Relaxed structures: P-6m2 WC(10-10) on Fm-3m Ir(110)

4 cells of WC(10-10) on 3 of Ir(110), with [0001] along [1-10]; the film is strained by −1.1% and −4.3% in the plane and +1.6% along its normal. The learned potential PET-MAD placed the film on the substrate, for up to three pairs of terminations. DFT then relaxed up to 6 Å on each side of the interface, with the rest of the substrate held and the rest of the film rigid, and the same atoms of each slab alone.

The interface (20 C, 27 Ir and 20 W atoms), relaxed in r2SCAN+rVV10:
67
Lattice="2.71 0 0 0 11.4978 0 0 0 38.4" pbc="T T F"
Ir 0.005 3.831 7.49
Ir 0.005 7.664 7.49
Ir 0.005 11.496 7.49
Ir 1.359 1.916 8.688
Ir 1.359 5.748 8.688
Ir 1.359 9.581 8.688
Ir 0.002 0 10.087
Ir 0.002 3.832 10.087
Ir 0.002 7.665 10.087
Ir 1.355 1.916 11.467
Ir 1.355 5.748 11.467
Ir 1.355 9.581 11.467
Ir 0 0 12.787
Ir 0 3.833 12.787
Ir 0 7.665 12.787
Ir 1.355 9.582 14.149
Ir 1.355 1.91 14.154
Ir 1.355 5.756 14.153
Ir 2.71 3.832 15.534
Ir 2.71 7.694 15.508
Ir 2.71 11.47 15.508
Ir 1.354 1.933 16.837
Ir 1.355 5.734 16.834
Ir 1.355 9.582 16.917
Ir 2.709 0.085 18.172
Ir 2.709 7.579 18.172
Ir 2.709 3.837 18.263
C 2.709 2.467 19.885
C 2.709 5.219 19.881
C 2.709 8.16 20.048
C 2.709 11.024 20.053
W 1.354 0.999 20.698
W 1.354 6.687 20.697
W 1.354 3.844 20.761
W 1.354 9.592 20.762
C 2.709 0.985 22.401
C 2.709 3.844 22.445
C 2.709 6.702 22.4
C 2.709 9.592 22.425
W 1.354 2.406 23.279
W 1.354 5.281 23.278
W 1.354 8.145 23.272
W 1.354 11.04 23.273
C 2.709 2.407 24.965
C 2.709 5.281 24.965
C 2.709 8.156 24.965
C 2.709 11.03 24.965
W 1.355 0.969 25.825
W 1.355 3.844 25.825
W 1.355 6.718 25.825
W 1.355 9.593 25.825
C 2.706 0.97 27.524
C 2.706 3.844 27.524
C 2.706 6.719 27.524
C 2.706 9.593 27.524
W 1.353 2.407 28.394
W 1.353 5.282 28.394
W 1.353 8.156 28.394
W 1.353 11.03 28.394
C 2.706 2.406 30.1
C 2.706 5.281 30.1
C 2.706 8.155 30.1
C 2.706 11.03 30.1
W 1.352 0.97 30.878
W 1.352 3.844 30.878
W 1.352 6.719 30.878
W 1.352 9.593 30.878

The strained slab of P-6m2 WC(10-10) alone (20 C and 20 W atoms), relaxed in r2SCAN+rVV10:
40
Lattice="2.71 0 0 0 11.4978 0 0 0 24" pbc="T T F"
C 2.706 2.414 6.556
C 2.706 5.289 6.556
C 2.706 8.163 6.556
C 2.706 11.038 6.556
W 1.351 0.977 7.224
W 1.351 3.851 7.224
W 1.351 6.726 7.224
W 1.351 9.6 7.224
C 2.706 0.977 8.939
C 2.706 3.851 8.939
C 2.706 6.726 8.939
C 2.706 9.6 8.939
W 1.351 2.414 9.8
W 1.351 5.289 9.8
W 1.351 8.163 9.8
W 1.351 11.037 9.8
C 2.706 2.414 11.492
C 2.706 5.289 11.492
C 2.706 8.163 11.492
C 2.706 11.038 11.492
W 1.352 0.977 12.351
W 1.352 3.851 12.351
W 1.352 6.726 12.351
W 1.352 9.6 12.351
C 2.703 0.978 14.051
C 2.703 3.852 14.051
C 2.703 6.726 14.051
C 2.703 9.601 14.051
W 1.351 2.415 14.921
W 1.351 5.289 14.921
W 1.351 8.164 14.921
W 1.351 11.038 14.921
C 2.703 2.414 16.626
C 2.703 5.288 16.626
C 2.703 8.163 16.626
C 2.703 11.037 16.626
W 1.349 0.977 17.404
W 1.349 3.852 17.404
W 1.349 6.726 17.404
W 1.349 9.601 17.404
